Relaxed surfaces of Ga3NO3 (Imm2)

Miller indices refer to the conventional cell with roughly a = 5.9 Å, b = 5.9 Å, c = 8.3 Å. A slab's termination, or an adsorbate's site, needn't be the most stable one. Unless it was free, the lattice is the bulk crystal's, which may come from another functional.

A (110) slab (36 Ga, 12 N and 36 O atoms), relaxed in r2SCAN:
84
Lattice="8.2932 0 0 0 8.3195 0 0 0 26.4187" pbc="T T F"
Ga 7.104 1.429 7.709
N 0.765 1.212 7.809
N 5.295 5.346 7.786
O 5.405 0.832 7.906
O 2.954 2.933 7.964
Ga 5.199 7.206 8.032
O 7.231 7.229 8.022
Ga 2.731 1.065 8.084
O 7.302 3.206 8.111
Ga 7.146 5.277 8.109
O 3.302 7.643 8.072
Ga 1.054 3.153 8.178
O 0.759 4.998 8.183
Ga 4.275 4.151 8.846
Ga 0.152 8.15 9.091
O 3.064 1.017 10.048
Ga 3.087 7.221 9.997
Ga 5.11 1.086 10.122
O 7.233 1.063 10.08
N 5.226 3.026 10.084
O 0.905 3.134 10.139
Ga 1.02 5.241 10.121
O 3.116 5.217 10.063
O 7.239 5.153 10.137
O 5.078 7.361 10.073
Ga 7.149 3.166 10.151
N 1.195 7.174 10.184
Ga 1.999 2.042 11.211
Ga 6.137 6.238 11.184
N 5.246 1.088 12.078
Ga 5.105 3.029 12.069
O 7.205 3.035 12.134
N 1.131 5.238 12.09
Ga 3.049 5.178 12.13
Ga 1.035 7.189 12.127
O 3.103 7.191 12.122
Ga 7.167 1.001 12.151
O 3.126 3.143 12.243
O 5.056 5.081 12.243
O 7.293 7.312 12.222
O 0.902 0.915 12.267
Ga 0.107 4.126 13.209
Ga 4.254 8.271 13.209
O 7.273 0.935 14.176
O 5.049 3.163 14.152
O 3.146 5.086 14.196
O 0.91 7.317 14.175
Ga 0.958 1.049 14.35
O 3.058 1.043 14.285
N 1.099 2.99 14.34
Ga 3.021 3.077 14.267
Ga 5.182 5.208 14.292
O 7.249 5.206 14.297
N 5.278 7.16 14.329
Ga 7.195 7.219 14.289
Ga 6.146 2.035 15.208
Ga 1.99 6.16 15.234
N 5.342 5.223 16.235
Ga 3.003 0.912 16.268
O 5.052 0.944 16.28
N 1.079 1.052 16.335
Ga 0.963 2.991 16.297
O 3.086 3.015 16.339
O 0.932 5.036 16.346
O 3.092 7.244 16.282
Ga 5.166 7.156 16.297
O 7.211 3.061 16.371
Ga 7.234 5.177 16.422
O 7.263 7.18 16.355
Ga 4.299 4.247 17.328
Ga 0.128 8.246 17.573
Ga 5.2 0.925 18.24
O 4.906 7.399 18.235
O 3.155 0.872 18.308
Ga 6.878 3.013 18.334
O 7.448 4.755 18.346
Ga 2.999 7.12 18.309
Ga 1.053 5.191 18.386
O 3.084 5.168 18.397
O 7.1 1.145 18.454
O 1.258 3.246 18.513
N 4.912 2.866 18.61
N 1.149 7.051 18.632
Ga 2.958 2.648 18.71

A (110) slab (18 Ga, 6 N and 18 O atoms), relaxed in r2SCAN with the first 14 atoms held:
42
Lattice="5.8735 0 0 0.0186 5.8735 0 0 0 25.4545" pbc="T T F"
Ga 2.89 3.051 11.13
O 0.059 1.379 12.094
O 0.061 4.499 12.121
O 2.948 1.466 12.219
N 2.972 4.557 12.24
Ga 4.434 5.849 12.231
Ga 1.572 5.87 12.176
Ga 0.093 2.94 13.209
O 1.558 0.08 14.2
N 4.34 0.066 14.179
Ga 3.032 1.471 14.243
Ga 3.062 4.481 14.188
O 1.654 2.969 14.325
O 4.408 2.977 14.298
Ga 5.848 0.086 6.893
N 0.02 1.703 7.926
O 2.98 4.243 7.937
O 3 1.549 7.978
Ga 1.568 2.884 8.148
Ga 4.403 2.926 8.101
O 5.838 4.394 8.055
Ga 3.014 5.848 8.993
Ga 0.075 1.511 10.039
N 1.364 2.962 10.04
O 1.422 0.019 10.095
O 4.571 0.024 10.126
O 4.491 2.972 10.059
Ga 0.08 4.396 10.092
Ga 5.857 0.13 15.277
O 3.007 1.598 16.307
N 0.066 1.658 16.327
O 3.009 4.332 16.28
O 0.066 4.427 16.307
Ga 1.527 2.95 16.431
Ga 4.515 2.965 16.372
Ga 2.997 0.028 17.475
Ga 0.057 1.449 18.257
O 4.67 3.044 18.316
Ga 0.071 4.537 18.313
O 1.408 0.04 18.427
N 1.213 3.005 18.421
O 4.607 0.053 18.46

A (100) slab (24 Ga, 8 N and 24 O atoms), relaxed in r2SCAN:
56
Lattice="5.9117 0 0 0 8.2932 0 0 0 25.7845" pbc="T T F"
O 0 3.193 6.992
O 0 7.001 7.128
Ga 0 4.989 7.295
Ga 0 2.006 8.364
O 1.515 0.871 8.512
O 4.397 0.871 8.512
N 1.422 5.337 8.524
N 4.49 5.337 8.524
Ga 1.344 7.287 8.521
Ga 4.568 7.287 8.521
Ga 2.956 4.441 8.795
O 2.956 7.286 9.844
Ga 2.956 1.011 9.915
O 2.956 3.084 10.02
O 0 3.197 10.048
Ga 0 5.183 9.966
O 0 7.187 9.985
N 1.59 1.121 11.393
N 4.322 1.121 11.393
Ga 1.468 3.027 11.424
Ga 4.444 3.027 11.424
O 1.392 5.091 11.44
O 4.52 5.091 11.44
Ga 2.956 6.209 11.421
Ga 0 0.142 11.454
Ga 2.956 1.006 12.753
O 2.956 3.108 12.798
O 0 3.151 12.828
Ga 0 5.152 13.031
O 0 7.255 12.987
O 2.956 7.298 12.957
O 1.564 0.944 14.344
O 4.347 0.944 14.344
Ga 2.956 4.289 14.33
Ga 0 2.063 14.364
N 1.366 5.268 14.391
N 4.546 5.268 14.391
Ga 1.488 7.173 14.361
Ga 4.424 7.173 14.361
O 2.956 7.344 15.737
Ga 2.956 1.036 15.818
O 2.956 3.041 15.799
O 0 7.231 15.764
O 0 3.139 15.941
Ga 0 5.158 15.87
Ga 0 0.294 16.989
N 1.534 1.191 17.26
N 4.378 1.191 17.26
Ga 1.612 3.14 17.263
Ga 4.3 3.14 17.263
O 1.441 5.018 17.272
O 4.47 5.018 17.272
Ga 2.956 6.153 17.42
Ga 2.956 0.842 18.489
O 2.956 2.854 18.656
O 2.956 7.34 18.793

A (010) slab (24 Ga, 8 N and 24 O atoms), relaxed in r2SCAN:
56
Lattice="5.8537 0 0 0 8.2932 0 0 0 25.746" pbc="T T F"
Ga 0 4.968 7.098
N 0 6.747 7.213
O 1.282 3.7 7.456
O 4.571 3.7 7.456
O 2.927 6.13 8.041
Ga 0 2.343 8.298
Ga 2.927 4.218 8.253
O 1.431 1.047 8.381
O 4.423 1.047 8.381
Ga 1.391 7.401 8.429
Ga 4.463 7.401 8.429
Ga 2.927 1.358 9.568
N 0 7.274 9.831
N 2.927 3.257 9.901
O 2.927 7.71 9.938
O 0 3.582 10.036
Ga 0 5.494 10.269
O 1.473 1.311 11.349
O 4.381 1.311 11.349
Ga 1.558 3.325 11.342
Ga 4.296 3.325 11.342
Ga 0 0.111 11.419
Ga 2.927 6.572 11.42
O 1.465 5.372 11.457
O 4.389 5.372 11.457
Ga 2.927 1.266 12.664
N 2.927 3.2 12.741
O 0 3.486 12.758
N 0 7.347 13.005
O 2.927 7.632 12.988
Ga 0 5.413 13.082
O 1.462 1.225 14.289
O 4.392 1.225 14.289
Ga 0 2.425 14.326
Ga 2.927 4.257 14.327
O 1.454 5.458 14.397
O 4.4 5.458 14.397
Ga 1.369 7.472 14.404
Ga 4.485 7.472 14.404
Ga 2.927 1.348 15.477
O 2.927 7.728 15.71
O 0 3.563 15.808
N 0 7.404 15.845
N 2.927 3.127 15.915
Ga 0 5.504 16.178
Ga 1.536 3.254 17.317
Ga 4.318 3.254 17.317
O 1.496 5.193 17.365
O 4.358 5.193 17.365
Ga 2.927 6.489 17.448
Ga 0 0.072 17.493
O 0 1.984 17.705
O 1.645 7.847 18.29
O 4.209 7.847 18.29
N 2.927 2.601 18.534
Ga 2.927 0.821 18.648

A (001) slab (36 Ga, 12 N and 36 O atoms), relaxed in r2SCAN with the first 30 atoms held:
84
Lattice="5.9117 0 0 0 11.7075 0 0 0 26.3798" pbc="T T F"
Ga 2.956 2.927 11.117
Ga 2.956 8.781 11.117
O 0 1.395 12.24
O 0 4.459 12.24
O 0 7.249 12.24
O 0 10.313 12.24
Ga 1.487 0 12.336
Ga 4.425 0 12.336
O 2.956 1.394 12.28
O 2.956 4.46 12.28
Ga 1.487 5.854 12.336
Ga 4.425 5.854 12.336
O 2.956 7.248 12.28
O 2.956 10.313 12.28
Ga 0 2.927 13.367
Ga 0 8.781 13.367
N 1.578 0 14.254
N 4.334 0 14.254
N 1.578 5.854 14.254
N 4.334 5.854 14.254
Ga 2.956 1.377 14.372
O 1.585 2.927 14.449
O 4.326 2.927 14.449
Ga 2.956 4.476 14.372
Ga 2.956 7.231 14.372
O 1.585 8.781 14.449
O 4.326 8.781 14.449
Ga 2.956 10.33 14.372
Ga 0 0 15.263
Ga 0 5.854 15.263
Ga 0 0.001 7.013
O 2.956 1.57 8.032
O 2.956 4.279 8.047
O 2.956 7.429 8.046
O 2.956 10.138 8.031
O 0 1.499 8.084
O 0 4.084 8.077
O 0 7.626 8.074
O 0 10.21 8.083
Ga 1.538 2.967 8.269
Ga 4.374 2.967 8.269
Ga 1.539 8.741 8.268
Ga 4.372 8.741 8.268
Ga 2.956 0.001 9.119
Ga 2.956 5.854 9.06
Ga 0 4.329 10.121
Ga 0 7.376 10.112
Ga 0 1.544 10.231
N 1.371 2.912 10.165
N 4.541 2.912 10.165
N 1.37 8.795 10.165
N 4.542 8.795 10.165
Ga 0 10.165 10.224
O 1.371 5.855 10.257
O 4.54 5.855 10.257
O 1.373 11.706 10.293
O 4.539 11.706 10.293
O 0 1.508 16.394
O 2.956 1.558 16.407
O 0 4.345 16.395
O 2.956 4.294 16.409
O 0 7.439 16.438
Ga 1.462 8.781 16.424
Ga 4.45 8.781 16.424
O 0 10.123 16.438
Ga 1.467 2.927 16.508
Ga 4.445 2.927 16.508
O 2.956 7.431 16.5
O 2.956 10.132 16.498
Ga 2.956 0.106 17.591
Ga 2.956 5.747 17.59
Ga 0 1.472 18.431
Ga 0 4.382 18.431
Ga 0 7.241 18.406
Ga 0 10.32 18.407
N 1.276 2.927 18.452
N 4.635 2.927 18.452
O 1.331 5.874 18.527
O 4.58 5.874 18.527
N 1.254 8.781 18.546
N 4.658 8.781 18.546
O 1.331 11.687 18.527
O 4.58 11.687 18.527
Ga 2.956 8.78 18.918

A (101) slab (72 Ga, 24 N and 72 O atoms), relaxed in r2SCAN with the first 76 atoms held:
168
Lattice="11.747 0 0 -5.7969 10.217 0 0 0 28.9125" pbc="T T F"
Ga 2.991 1.678 11.752
Ga 8.865 1.678 11.752
Ga 0.093 6.787 11.752
Ga 5.967 6.787 11.752
O 5.846 0.016 12.378
O 11.72 0.016 12.378
O -1.321 2.604 12.376
O 1.432 2.586 12.354
O 4.553 2.604 12.376
O 7.306 2.586 12.354
O 0.059 4.972 12.376
O 5.932 4.972 12.376
O 2.948 5.124 12.378
O 8.821 5.124 12.378
O -4.219 7.712 12.376
O -1.466 7.695 12.354
O 1.654 7.712 12.376
O 4.408 7.695 12.354
O -2.84 10.081 12.376
O 3.034 10.081 12.376
Ga 0.057 1.667 13.549
Ga 5.93 1.667 13.549
Ga 1.553 4.236 13.549
Ga 7.426 4.236 13.549
Ga -2.842 6.776 13.549
Ga 3.032 6.776 13.549
Ga -1.345 9.345 13.549
Ga 4.528 9.345 13.549
Ga -1.458 4.269 13.597
Ga 4.416 4.269 13.597
Ga -4.356 9.378 13.597
Ga 1.517 9.378 13.597
O 0.042 3.396 14.633
O 5.916 3.396 14.633
O -2.856 8.504 14.633
O 3.017 8.504 14.633
N 1.365 0.8 14.655
O 4.457 0.825 14.656
N 7.239 0.8 14.655
O 10.33 0.825 14.656
N 2.953 3.526 14.655
N 8.827 3.526 14.655
N -1.533 5.908 14.655
O 1.558 5.934 14.656
N 4.34 5.908 14.655
O 7.432 5.934 14.656
N 0.055 8.635 14.655
N 5.928 8.635 14.655
Ga 2.871 1.748 15.237
Ga 8.745 1.748 15.237
Ga -0.027 6.857 15.237
Ga 5.846 6.857 15.237
Ga -2.83 5.069 15.848
Ga 3.043 5.069 15.848
Ga -5.729 10.177 15.848
Ga 0.145 10.177 15.848
Ga 0.074 3.377 16.535
Ga 5.948 3.377 16.535
Ga -2.824 8.486 16.535
Ga 3.049 8.486 16.535
O -1.485 4.285 17.136
O 4.389 4.285 17.136
O -4.383 9.394 17.136
O 1.49 9.394 17.136
O 0.04 1.563 17.158
O 5.914 1.563 17.158
O 2.929 1.715 17.16
O 8.803 1.715 17.16
O 1.636 4.303 17.158
O 7.509 4.303 17.158
O -2.858 6.671 17.158
O 3.015 6.671 17.158
O 0.031 6.823 17.16
O 5.904 6.823 17.16
O -1.263 9.411 17.158
O 4.611 9.411 17.158
O 10.231 0.883 7.504
Ga -5.765 10.198 7.549
Ga 5.848 0.015 7.595
O 1.568 0.951 7.646
O 4.36 1.087 7.572
Ga 8.822 5.123 7.595
O 7.156 5.888 7.572
O -1.339 5.984 7.64
O 0.085 8.429 7.64
O 5.897 8.384 7.646
O -2.936 8.551 7.601
O 7.39 0.936 7.716
O 8.783 3.328 7.716
O -0.035 3.466 7.678
O 2.918 8.537 7.678
Ga -1.413 2.498 8.578
Ga -4.314 7.683 8.584
Ga -1.482 7.704 8.644
Ga -2.861 10.178 8.584
Ga 3.08 10.213 8.578
Ga 1.284 2.526 8.776
Ga -0.099 5.036 8.793
Ga 1.522 7.818 8.793
Ga 4.386 7.854 8.776
Ga 4.424 2.394 8.942
Ga 7.475 2.488 8.913
Ga 6.05 5.188 8.942
O 4.4 4.279 9.127
N 1.389 4.214 9.768
O 0.068 6.801 9.814
N -2.965 6.927 9.796
N 2.971 6.93 9.768
N -1.538 9.377 9.796
O 8.855 1.684 9.885
N -0.089 1.82 9.883
O 2.914 1.783 9.855
N 5.899 1.845 9.918
N 7.256 4.176 9.918
O 5.837 6.803 9.855
O -4.334 9.365 9.871
N 4.323 9.397 9.883
O -1.429 4.264 9.974
O 1.537 9.356 9.974
Ga 2.821 5.198 10.387
Ga 5.759 0.01 10.529
Ga 11.645 0.059 10.517
Ga 8.783 5.203 10.529
Ga -2.849 8.5 10.997
Ga 0.044 3.36 11.065
Ga 3.049 8.52 11.065
Ga 6.053 3.316 11.158
Ga 1.536 0.758 18.349
Ga 10.265 0.863 18.272
Ga -1.398 5.903 18.287
Ga 0.126 8.52 18.287
Ga 6.049 8.507 18.349
Ga 2.987 3.389 18.393
Ga 4.476 5.946 18.393
Ga 4.419 0.793 18.491
Ga 7.323 0.894 18.481
Ga 8.786 3.407 18.481
Ga 7.442 5.982 18.491
Ga 1.51 5.962 18.558
O -1.377 7.643 19.086
O 3.009 5.089 19.25
O 0.002 -0.001 19.326
O -2.85 5.098 19.257
O 0.11 10.18 19.257
O 1.492 2.527 19.436
O 7.27 2.608 19.403
O 4.488 7.672 19.436
N 2.939 0.03 19.481
N 8.813 0.132 19.504
N 10.184 2.487 19.504
N 7.375 7.646 19.481
N -0.016 5.312 19.633
N 1.322 7.61 19.633
N 4.205 2.452 19.677
N 5.893 5.349 19.677
Ga -0.06 3.5 19.786
Ga 5.722 3.509 19.847
Ga 2.876 8.542 19.786
Ga -2.746 8.44 20.142
Ga -0.325 7.03 20.613
Ga 2.786 1.487 20.684
Ga 6.032 7.06 20.684
Ga 9.602 1.249 20.783
O -1.661 7.809 21.568
Ga -5.535 10.065 21.658
O 1.674 0.95 21.982
O 5.95 8.292 21.982
O 10.49 0.732 22.186

A (103) slab (60 Ga, 20 N and 60 O atoms), relaxed in r2SCAN with the first 48 atoms held:
140
Lattice="10.1504 0 0 3.443 11.3109 0 0 0 26.4384" pbc="T T F"
O 4.212 4.897 11.226
O 5.934 10.553 11.226
O 3.335 2.075 11.262
O 5.056 7.73 11.262
O 8.462 2.171 11.377
O 9.26 4.793 11.377
O 10.184 7.827 11.377
O 10.982 10.449 11.377
Ga 10.233 3.065 11.969
Ga 11.955 8.72 11.969
N 0.921 1.369 12.451
N 1.723 4.006 12.451
O 6.863 4.091 12.534
N 2.642 7.024 12.451
N 3.445 9.661 12.451
O 8.584 9.746 12.534
O 5.986 1.268 12.571
O 7.708 6.923 12.571
Ga 5.077 4.634 12.899
Ga 6.799 10.29 12.899
Ga 2.466 2.339 13.146
Ga 4.187 7.995 13.146
Ga 7.597 2.313 13.217
Ga 8.463 5.157 13.217
Ga 9.319 7.968 13.217
Ga 10.185 10.813 13.217
Ga 1.771 5.64 13.364
Ga 3.492 11.296 13.364
O 9.276 3.356 13.726
O 10.998 9.011 13.726
O 8.398 0.533 13.762
O 10.12 6.189 13.762
O 3.376 0.63 13.877
O 4.174 3.252 13.877
O 5.097 6.285 13.877
O 5.895 8.907 13.877
Ga 5.146 1.523 14.469
Ga 6.868 7.179 14.469
O 1.776 2.549 15.034
N 6.787 2.464 14.951
N 7.706 5.483 14.951
N 8.509 8.12 14.951
O 3.498 8.205 15.034
N 9.428 11.138 14.951
O 2.621 5.382 15.07
O 4.343 11.037 15.07
Ga 10.141 3.093 15.399
Ga 11.862 8.748 15.399
O 6.622 0.915 7.099
N 12.795 10.024 7.313
Ga 8.223 0.153 7.353
O 4.349 1.787 7.395
N 1.331 3.584 7.358
O 6.068 4.395 7.533
N 2.932 6.998 7.546
O 6.777 7.167 7.529
O 7.697 9.837 7.504
Ga 5.087 0.096 7.86
Ga 2.7 2.388 7.922
Ga 6.043 2.612 7.899
Ga 2.196 5.199 8.037
Ga 5.013 7.591 7.96
Ga 8.415 8.202 8.238
Ga 7.507 5.488 8.254
Ga 12.073 8.556 8.306
Ga 3.946 11.01 8.334
N 9.221 1.233 8.497
Ga 10.052 2.985 8.467
O 9.206 6.478 8.579
O 2.15 0.681 8.739
O 10.263 9.017 8.66
O 8.521 3.916 8.783
O 5.067 9.325 8.829
O 3.396 3.882 8.989
O 4.326 6.325 9.111
Ga 5.165 4.587 9.505
Ga 6.826 10.124 9.454
N 6.035 2.803 9.82
N 8.484 11.225 9.78
O 11.8 5.666 9.886
N 6.775 5.535 10.031
N 7.752 8.552 10.004
O 0.92 2.787 10.136
O 2.658 8.437 10.083
O 3.606 11.112 10.226
Ga 10.021 6.219 10.291
Ga 8.632 0.61 10.356
Ga 7.597 3.825 10.527
Ga 9.382 9.557 10.482
Ga 1.696 1.015 10.735
Ga 2.521 3.885 10.734
Ga 3.34 6.674 10.718
Ga 5.126 1.494 10.835
Ga 4.291 9.426 10.767
Ga 6.848 7.179 10.906
Ga 7.538 0.796 15.619
Ga 9.277 6.444 15.61
Ga 2.492 0.785 15.7
Ga 3.379 3.632 15.739
Ga 4.22 6.408 15.737
Ga 5.074 9.275 15.697
Ga 8.538 9.759 15.829
Ga 6.856 4.094 15.884
O 4.139 1.809 16.182
O 5.044 4.643 16.242
O 5.865 7.505 16.184
O 6.735 10.31 16.226
O 9.273 1.689 16.303
O 10.198 4.737 16.306
O 10.977 7.374 16.315
O 11.905 10.389 16.316
Ga 0.049 0.004 17.106
Ga 1.81 5.604 17.177
N 1.711 0.9 17.54
N 2.668 3.947 17.549
N 3.439 6.53 17.542
N 4.358 9.626 17.538
O 6.81 0.99 17.606
O 7.787 3.808 17.565
O 8.546 6.694 17.608
O 9.465 9.48 17.615
Ga 4.993 1.597 17.93
Ga 6.704 7.203 17.927
Ga 8.46 2.107 18.064
Ga 9.298 4.848 18.054
Ga 10.238 7.706 18.081
Ga 3.298 8.245 18.141
Ga 6.054 10.519 18.082
Ga 11.091 10.517 18.092
Ga 1.557 2.633 18.16
Ga 4.586 4.78 18.203
O 9.028 0.373 18.634
O 10.727 5.972 18.643
O 9.989 3.136 18.711
O 11.73 8.789 18.693
O 4.204 0.1 18.768
O 5.065 3.114 18.835
O 5.895 5.917 18.834
O 6.878 8.889 18.765
Ga 8.448 9.788 19.351
